Relaxed structures: Fm-3m Cu(111) on P21/c LaVO4(011)

12 cells of Cu(111) on 1 of LaVO4(011), with [2-31] along [100]; the film is strained by +0.9% and −0.2% in the plane and −0.1% along its normal. The learned potential PET-MAD placed the film on the substrate, for up to three pairs of terminations. DFT then relaxed up to 6 Å on each side of the interface, with the rest of the substrate held and the rest of the film rigid, and the same atoms of each slab alone.

The interface (Cu72La16O64V16), relaxed in r2SCAN+rVV10:
168
Lattice="6.707 0 0 -1.8126 9.9311 0 0 0 46.08" pbc="T T F"
O 0.639 1.717 6.974
O 2.991 0.126 7.717
V 1.866 1.356 8.087
La 5.262 1.487 8.199
O 2.964 2.649 8.523
O -1.017 7.632 8.572
O 5.479 3.839 8.865
O 3.334 9.188 9.002
O 0.902 0.809 9.39
O 1.023 5.603 9.374
V 4.45 8.037 9.623
La 1.105 8.12 9.568
V -0.137 4.514 9.999
O 3.334 6.784 9.975
La 3.185 4.385 10.232
O 5.245 1.676 10.565
O 0.915 3.37 10.708
O 5.472 5.191 11.137
O -1.466 8.53 11.071
O 3.047 0.025 11.247
La 0.786 1.089 11.779
V 4.162 1.207 11.773
O 0.901 7.202 11.853
O 3.199 2.58 12.145
O 2.92 5.327 12.576
O 5.284 0.715 12.95
La 5.337 6.804 12.986
V 1.948 6.649 13.061
O 0.661 2.806 13.588
O 3.108 7.798 13.613
O -0.995 9.214 13.723
O 5.112 4.581 14.067
O 0.87 6.113 14.26
O 2.847 0.997 14.421
La 2.89 3.499 14.538
V -0.5 3.435 14.697
V -0.044 9.769 15.038
La 3.274 9.704 15.197
O 5.13 2.275 15.314
O 5.294 7.091 15.475
O 1.052 8.622 15.668
O 0.452 3.989 16.012
O 0.608 0.466 16.147
O 3.056 5.405 16.122
La 0.826 6.4 16.749
V 4.216 6.554 16.673
O 2.665 2.573 16.829
O 3.264 7.904 17.137
O 4.712 0.673 17.552
La 0.443 2.177 17.94
O 5.312 6.004 17.86
V 3.76 2.022 18.015
O 0.661 8.11 18.542
O 4.921 3.171 18.567
O 0.817 4.587 18.677
O -1.595 9.885 19.021
O 2.682 1.486 19.214
O 2.847 6.301 19.375
La 2.89 8.804 19.492
V -0.5 8.739 19.651
V 1.769 5.142 19.992
La 5.086 5.077 20.151
O 5.13 7.579 20.268
O 0.4 2.464 20.429
O 2.865 3.995 20.622
O 0.452 9.293 20.965
O 4.868 0.778 21.076
O 0.608 5.77 21.101
V 6.018 1.924 21.612
La 2.621 1.768 21.715
O 2.713 7.903 21.729
O 5.048 3.243 22.111
O 4.791 5.987 22.489
O 0.347 1.371 22.833
V 3.839 7.358 22.887
La 0.512 7.496 22.885
O 2.492 3.399 23.512
O 4.96 8.504 23.499
O 2.702 0.1 23.66
O 0.351 5.234 23.994
O 2.728 6.826 24.041
La 4.776 4.162 24.405
V 1.414 4.078 24.669
O 4.603 1.814 24.798
La 0.171 0.521 25.142
V 3.531 0.512 25.112
O 0.279 2.973 25.306
O 0.511 7.813 25.316
O 2.902 9.289 25.597
O 2.526 4.705 25.805
O 4.985 6.096 25.84
O 2.319 0.833 26.238
La 2.752 7.061 26.423
V -0.594 7.223 26.461
O 5.112 8.552 26.907
O 0.556 6.491 27.587
Cu 2.332 0.431 28.948
Cu -1.467 8.704 28.942
Cu -0.072 1.255 29.046
Cu 4.273 2.063 29.017
Cu 1.872 2.874 29.026
Cu -0.523 3.669 29.05
Cu 3.803 4.52 29.04
Cu 1.443 5.311 29.069
Cu -1.025 6.123 29.097
Cu 1.008 7.905 29.096
Cu 2.886 9.528 29.074
Cu 3.374 6.996 29.243
Cu 0.906 0.102 31.004
Cu 2.838 1.762 31.034
Cu -0.499 7.569 31.045
Cu 5.226 0.957 31.076
Cu 0.458 2.597 31.076
Cu 4.764 3.415 31.074
Cu 2.368 4.25 31.066
Cu -0.013 5.067 31.09
Cu 4.319 5.88 31.136
Cu 1.879 6.727 31.134
Cu 3.871 8.425 31.104
Cu 1.458 9.225 31.06
Cu 3.769 0.648 33.101
Cu 1.389 1.469 33.088
Cu 5.705 2.308 33.115
Cu 3.307 3.13 33.099
Cu 0.928 3.959 33.124
Cu 5.244 4.777 33.132
Cu 2.852 5.613 33.127
Cu 0.447 6.447 33.128
Cu 4.786 7.275 33.127
Cu 2.405 8.108 33.118
Cu 0.016 8.927 33.101
Cu 4.354 9.767 33.115
Cu 2.33 0.361 35.159
Cu -0.057 1.188 35.159
Cu 4.264 2.016 35.159
Cu 1.877 2.844 35.159
Cu -0.51 3.671 35.159
Cu 3.81 4.499 35.159
Cu 1.424 5.326 35.159
Cu -0.963 6.154 35.159
Cu 3.357 6.981 35.159
Cu 0.97 7.809 35.159
Cu -1.416 8.637 35.159
Cu 2.904 9.464 35.159
Cu 0.898 0.086 37.188
Cu 5.218 0.914 37.188
Cu 2.832 1.741 37.188
Cu 0.445 2.569 37.188
Cu 4.765 3.396 37.188
Cu 2.378 4.224 37.188
Cu -0.008 5.051 37.188
Cu 4.312 5.879 37.188
Cu 1.925 6.707 37.188
Cu -0.461 7.534 37.188
Cu 3.859 8.362 37.188
Cu 1.472 9.189 37.188
Cu 3.783 0.631 39.21
Cu 1.396 1.459 39.21
Cu 5.716 2.287 39.21
Cu 3.33 3.114 39.21
Cu 0.943 3.942 39.21
Cu 5.263 4.769 39.21
Cu 2.877 5.597 39.21
Cu 0.49 6.425 39.21
Cu 4.81 7.252 39.21
Cu 2.423 8.08 39.21
Cu 0.037 8.907 39.21
Cu 4.357 9.735 39.21

The strained slab of Fm-3m Cu(111) alone (Cu72), relaxed in r2SCAN+rVV10:
72
Lattice="6.707 0 0 -1.8126 9.9311 0 0 0 24" pbc="T T F"
Cu 2.344 0.408 6.913
Cu -0.043 1.237 6.914
Cu 4.277 2.064 6.914
Cu 1.891 2.891 6.913
Cu -0.496 3.72 6.914
Cu 3.824 4.547 6.914
Cu 1.437 5.374 6.914
Cu -0.949 6.203 6.914
Cu 3.371 7.03 6.914
Cu 0.984 7.857 6.914
Cu -1.403 8.686 6.914
Cu 2.917 9.512 6.914
Cu 0.91 0.125 8.936
Cu 5.23 0.952 8.936
Cu 2.843 1.779 8.935
Cu 0.457 2.607 8.936
Cu 4.777 3.434 8.936
Cu 2.39 4.262 8.935
Cu 0.004 5.09 8.936
Cu 4.324 5.918 8.935
Cu 1.937 6.745 8.935
Cu -0.45 7.572 8.936
Cu 3.871 8.4 8.936
Cu 1.484 9.228 8.935
Cu 3.784 0.663 10.974
Cu 1.397 1.491 10.975
Cu 5.718 2.319 10.974
Cu 3.331 3.146 10.974
Cu 0.944 3.974 10.975
Cu 5.265 4.801 10.974
Cu 2.878 5.629 10.974
Cu 0.491 6.457 10.975
Cu 4.811 7.284 10.975
Cu 2.424 8.112 10.974
Cu 0.038 8.94 10.975
Cu 4.358 9.767 10.975
Cu 2.353 0.377 13.015
Cu -0.034 1.204 13.015
Cu 4.286 2.032 13.015
Cu 1.899 2.86 13.015
Cu -0.487 3.687 13.015
Cu 3.833 4.515 13.015
Cu 1.446 5.342 13.015
Cu -0.94 6.17 13.015
Cu 3.38 6.997 13.015
Cu 0.993 7.825 13.015
Cu -1.394 8.653 13.015
Cu 2.927 9.48 13.015
Cu 0.921 0.102 15.043
Cu 5.241 0.929 15.043
Cu 2.854 1.757 15.043
Cu 0.468 2.585 15.043
Cu 4.788 3.412 15.043
Cu 2.401 4.24 15.043
Cu 0.014 5.067 15.043
Cu 4.335 5.895 15.043
Cu 1.948 6.723 15.043
Cu -0.439 7.55 15.043
Cu 3.882 8.378 15.043
Cu 1.495 9.205 15.043
Cu 3.805 0.647 17.066
Cu 1.419 1.475 17.066
Cu 5.739 2.303 17.066
Cu 3.352 3.13 17.066
Cu 0.966 3.958 17.066
Cu 5.286 4.785 17.066
Cu 2.899 5.613 17.066
Cu 0.513 6.441 17.066
Cu 4.833 7.268 17.066
Cu 2.446 8.096 17.066
Cu 0.059 8.923 17.066
Cu 4.38 9.751 17.066
